Relaxed structures from a DFT study of Ti7O13 (P-1)

They can include metastable forms and reference structures, such as a clean host or a free molecule. Learned potentials proposed many of the starting structures, and made any amorphous part.

A crystal (Ti7O13), relaxed in rev-vdW-DF2:
{"group": "P-1", "cell": {"a": 5.539, "b": 7.144, "c": 11.321, "alpha": 83.97, "beta": 89.52, "gamma": 71.54}, "sites": [["O", "2i", 0.033, 0.9224, 0.8341], ["O", "2i", 0.0584, 0.0679, 0.5931], ["O", "2i", 0.1136, 0.2321, 0.9479], ["O", "2i", 0.1283, 0.2358, 0.3764], ["O", "2i", 0.152, 0.3693, 0.7067], ["O", "2i", 0.199, 0.5523, 0.4721], ["O", "2i", 0.2407, 0.403, 0.1408], ["O", "2i", 0.2859, 0.5274, 0.9022], ["O", "2i", 0.3151, 0.714, 0.2495], ["O", "2i", 0.3607, 0.834, 0.0137], ["O", "2i", 0.4228, 0.686, 0.6844], ["O", "2i", 0.4463, 0.846, 0.4444], ["O", "2i", 0.4994, 0.0048, 0.2045], ["Ti", "1a", 0, 0, 0], ["Ti", "1c", 0, 0.5, 0], ["Ti", "2i", 0.205, 0.7909, 0.5553], ["Ti", "2i", 0.2063, 0.2881, 0.5516], ["Ti", "2i", 0.2149, 0.486, 0.2949], ["Ti", "2i", 0.2153, 0.9838, 0.2926], ["Ti", "2i", 0.3886, 0.2648, 0.8509], ["Ti", "2i", 0.3933, 0.7605, 0.8559]]}
